Relaxed point defects in PrMg12 (I4/mmm)

Each is one defect in a periodic cell, named by the atoms that it adds and removes. Nearby atoms may have rearranged, and its site needn't be the most stable one. Unless it was free, the lattice is the bulk crystal's, which may come from another functional.

One interstitial H atom (HMg12Pr), relaxed in r2SCAN with the lattice free:
14
Lattice="-0.0444 0.0038 -5.9406 5.0734 5.1391 -2.9353 10.1576 -0.0071 -5.8639" pbc="T T T"
Mg 10.085 3.612 -11.719
Mg 13.023 5.08 -11.715
Mg 7.555 2.471 -10.306
Mg 5.012 1.478 -8.814
Mg 10.096 2.194 -8.806
Pr 5.065 5.12 -8.828
Mg 8.613 5.087 -8.8
Mg 11.608 5.091 -8.756
Mg 2.434 2.497 -7.317
Mg 7.572 2.532 -7.325
H 1.943 0.523 -6.99
Mg 7.221 5.086 -5.886
Mg 5.026 2.87 -5.849
Mg 2.513 2.552 -4.335
